Relaxed crystal structures

BaCdGeS4 (Fdd2), relaxed in r2SCAN+rVV10:
{"group": "Fdd2", "cell": {"a": 21.247, "b": 21.713, "c": 12.798}, "sites": [["Ba", "8a", 0, 0, 0], ["Ba", "8a", 0, 0, 0.4887], ["Ba", "16b", 0.0035, 0.2483, 0.9942], ["Cd", "16b", 0.0761, 0.3747, 0.2798], ["Cd", "16b", 0.1123, 0.3762, 0.7503], ["Ge", "16b", 0.0664, 0.1253, 0.2067], ["Ge", "16b", 0.1108, 0.1251, 0.7493], ["S", "16b", 0.0257, 0.3748, 0.6223], ["S", "16b", 0.0349, 0.1235, 0.8661], ["S", "16b", 0.0418, 0.1267, 0.3738], ["S", "16b", 0.0498, 0.3753, 0.0922], ["S", "16b", 0.1143, 0.0443, 0.6422], ["S", "16b", 0.1139, 0.207, 0.6445], ["S", "16b", 0.1175, 0.0432, 0.1462], ["S", "16b", 0.1177, 0.2065, 0.144]]}

BaCdGeS4 (Ama2), relaxed in r2SCAN+rVV10:
{"group": "Ama2", "cell": {"a": 10.791, "b": 10.531, "c": 6.497}, "sites": [["Ba", "4a", 0, 0, 0], ["Cd", "4b", 0.25, 0.3324, 0.0634], ["Ge", "4b", 0.25, 0.2151, 0.5134], ["S", "8c", 0.0868, 0.2277, 0.3039], ["S", "4b", 0.25, 0.0597, 0.7375], ["S", "4b", 0.25, 0.3944, 0.6989]]}

BaZnGeO4 (P63), relaxed in r2SCAN+rVV10:
{"group": "P6_3", "cell": {"a": 9.273, "c": 8.745}, "sites": [["Ba", "2a", 0, 0, 0.2905], ["Ba", "2b", "1/3", "2/3", 0.2472], ["Ba", "2b", "2/3", "1/3", 0.25], ["Zn", "6c", 0.6868, 0.6725, 0.5679], ["Ge", "6c", 0.6574, 0.9842, 0.467], ["O", "6c", 0.7713, 0.9102, 0.567], ["O", "6c", 0.4509, 0.8998, 0.5292], ["O", "6c", 0.7666, 0.2029, 0.4727], ["O", "6c", 0.7383, 0.6477, 0.7808]]}

BaZnSiO4 (P63), relaxed in r2SCAN+rVV10:
{"group": "P6_3", "cell": {"a": 9.06, "c": 8.676}, "sites": [["Ba", "2a", 0, 0, 0.2905], ["Ba", "2b", "1/3", "2/3", 0.2565], ["Ba", "2b", "2/3", "1/3", 0.2556], ["Zn", "6c", 0.6825, 0.6715, 0.5697], ["Si", "6c", 0.6596, 0.9878, 0.4688], ["O", "6c", 0.766, 0.9135, 0.5606], ["O", "6c", 0.4634, 0.9038, 0.529], ["O", "6c", 0.761, 0.1952, 0.4849], ["O", "6c", 0.7208, 0.6524, 0.7893]]}

BaZnSiS4 (Ama2), relaxed in r2SCAN+rVV10:
{"group": "Ama2", "cell": {"a": 10.809, "b": 10.422, "c": 6.122}, "sites": [["Ba", "4a", 0, 0, 0], ["Zn", "4b", 0.25, 0.3421, 0.075], ["Si", "4b", 0.25, 0.2166, 0.5051], ["S", "8c", 0.096, 0.2358, 0.2875], ["S", "4b", 0.25, 0.057, 0.717], ["S", "4b", 0.25, 0.383, 0.7118]]}

BaHgGeS4 (Ama2), relaxed in r2SCAN+rVV10:
{"group": "Ama2", "cell": {"a": 10.772, "b": 10.588, "c": 6.501}, "sites": [["Ba", "4a", 0, 0, 0], ["Hg", "4b", 0.25, 0.3244, 0.0579], ["Ge", "4b", 0.25, 0.2129, 0.5197], ["S", "8c", 0.0867, 0.2258, 0.3101], ["S", "4b", 0.25, 0.0596, 0.7439], ["S", "4b", 0.25, 0.394, 0.7022]]}

CaCdSiS4 (Ama2), relaxed in r2SCAN+rVV10:
{"group": "Ama2", "cell": {"a": 9.875, "b": 9.846, "c": 6.354}, "sites": [["Ca", "4a", 0, 0, 0], ["Cd", "4b", 0.25, 0.329, 0.0505], ["Si", "4b", 0.25, 0.2196, 0.5109], ["S", "8c", 0.076, 0.2245, 0.312], ["S", "4b", 0.25, 0.0673, 0.745], ["S", "4b", 0.25, 0.408, 0.682]]}

CaHgSiS4 (Ama2), relaxed in r2SCAN+rVV10:
{"group": "Ama2", "cell": {"a": 9.904, "b": 9.927, "c": 6.347}, "sites": [["Ca", "4a", 0, 0, 0], ["Hg", "4b", 0.25, 0.332, 0.0482], ["Si", "4b", 0.25, 0.2179, 0.5124], ["S", "8c", 0.0765, 0.2237, 0.3138], ["S", "4b", 0.25, 0.0691, 0.7501], ["S", "4b", 0.25, 0.407, 0.6818]]}

SrHgSiS4 (Pnn2), relaxed in r2SCAN+rVV10:
{"group": "Pnn2", "cell": {"a": 10.283, "b": 10.167, "c": 6.384}, "sites": [["Sr", "2a", 0, 0, -0.0271], ["Sr", "2b", 0, 0.5, 0.5], ["Hg", "4c", 0.1993, 0.3288, 0.03], ["Si", "4c", 0.2593, 0.2141, 0.5049], ["S", "4c", 0.0851, 0.2165, 0.3153], ["S", "4c", 0.4212, 0.2238, 0.3047], ["S", "4c", 0.2551, 0.0631, 0.7304], ["S", "4c", 0.2558, 0.397, 0.6795]]}

SrZnSiS4 (P31), relaxed in r2SCAN+rVV10:
{"group": "P3_1", "cell": {"a": 6.046, "c": 15.083}, "sites": [["Sr", "3a", 0.553, 0.5469, 0], ["Zn", "3a", 0.3196, 0.9106, 0.0901], ["Si", "3a", -0.0126, 0.2705, 0.1686], ["S", "3a", 0.0225, 0.4959, 0.0555], ["S", "3a", 0.9629, 0.4689, 0.2805], ["S", "3a", 0.3181, 0.2285, 0.1725], ["S", "3a", 0.6634, 0.897, 0.1628]]}

BaZnSiO4 (Pna21), relaxed in r2SCAN:
{"group": "Pna2_1", "cell": {"a": 8.475, "b": 9.08, "c": 5.325}, "sites": [["Ba", "4a", -0.0032, 0.7454, 0.25], ["Zn", "4a", 0.7916, 0.4168, 0.2528], ["Si", "4a", 0.2121, 0.4208, 0.2502], ["O", "4a", 0.0216, 0.4221, 0.2225], ["O", "4a", 0.2721, 0.5669, 0.4038], ["O", "4a", 0.2625, 0.274, 0.4082], ["O", "4a", 0.2869, 0.4236, 0.9662]]}

BaZnSnS4 (Ama2), relaxed in r2SCAN+rVV10:
{"group": "Ama2", "cell": {"a": 10.812, "b": 10.809, "c": 6.379}, "sites": [["Ba", "4a", 0, 0, 0], ["Zn", "4b", 0.25, 0.3467, 0.0658], ["Sn", "4b", 0.25, 0.2169, 0.5], ["S", "8c", 0.0852, 0.2481, 0.2491], ["S", "4b", 0.25, 0.0467, 0.7321], ["S", "4b", 0.25, 0.3994, 0.7217]]}

RaCdSiS4 (Ama2), relaxed in r2SCAN+rVV10:
{"group": "Ama2", "cell": {"a": 11.059, "b": 10.587, "c": 6.438}, "sites": [["Ra", "4a", 0, 0, 0], ["Cd", "4b", 0.25, 0.3312, 0.0713], ["Si", "4b", 0.25, 0.2129, 0.517], ["S", "8c", 0.0954, 0.2225, 0.3177], ["S", "4b", 0.25, 0.061, 0.7295], ["S", "4b", 0.25, 0.3828, 0.6996]]}

BaCdSiO4 (Ama2), relaxed in r2SCAN:
{"group": "Ama2", "cell": {"a": 8.966, "b": 8.856, "c": 5.534}, "sites": [["Ba", "4a", 0, 0, 0], ["Cd", "4b", 0.25, 0.3277, 0.035], ["Si", "4b", 0.25, 0.2013, 0.4979], ["O", "8c", 0.1048, 0.211, 0.3162], ["O", "4b", 0.25, 0.0591, 0.685], ["O", "4b", 0.25, 0.3574, 0.6611]]}

BaCdSiS4 (Ama2), relaxed in r2SCAN+rVV10:
{"group": "Ama2", "cell": {"a": 10.7, "b": 10.76, "c": 6.287}, "sites": [["Ba", "4a", 0, 0, 0], ["Cd", "4b", 0.25, 0.2865, 1.0117], ["Si", "4b", 0.25, 0.1362, 0.4263], ["S", "8c", 0.0895, 0.2309, 0.3071], ["S", "4b", 0.25, 0.9604, 0.2628], ["S", "4b", 0.25, 0.0954, 0.7553]]}

BaCdSiS4 (Ama2), relaxed in r2SCAN+rVV10:
{"group": "Ama2", "cell": {"a": 32.252, "b": 10.535, "c": 6.368}, "sites": [["Ba", "4a", 0, 0, 0], ["Ba", "8c", 0.1667, -0.0023, 0.0117], ["Cd", "8c", 0.0835, 0.3341, 0.0717], ["Cd", "4b", 0.25, 0.7149, 0.0304], ["Si", "8c", 0.0834, 0.215, 0.5179], ["Si", "4b", 0.25, 0.8656, 0.4415], ["S", "8c", 0.0304, 0.2233, 0.3171], ["S", "8c", 0.1367, 0.2249, 0.3179], ["S", "8c", 0.0839, 0.0643, 0.7363], ["S", "8c", 0.0827, 0.3878, 0.6978], ["S", "8c", 0.1967, 0.7691, 0.3237], ["S", "4b", 0.25, 0.0429, 0.2747], ["S", "4b", 0.25, 0.9082, 0.7665]]}

BaCdSiS4 (Ama2), relaxed in PBEsol:
{"group": "Ama2", "cell": {"a": 32.212, "b": 10.477, "c": 6.309}, "sites": [["Ba", "4a", 0, 0, 0], ["Ba", "8c", 0.1668, -0.0029, 0.0118], ["Cd", "8c", 0.0835, 0.3384, 0.0727], ["Cd", "4b", 0.25, 0.7159, 0.026], ["Si", "8c", 0.0834, 0.2164, 0.5163], ["Si", "4b", 0.25, 0.8646, 0.4394], ["S", "8c", 0.0302, 0.2257, 0.313], ["S", "8c", 0.1368, 0.2271, 0.3138], ["S", "8c", 0.0839, 0.0661, 0.7406], ["S", "8c", 0.0827, 0.3912, 0.6965], ["S", "8c", 0.1965, 0.7675, 0.3192], ["S", "4b", 0.25, 0.0429, 0.2698], ["S", "4b", 0.25, 0.9097, 0.7677]]}
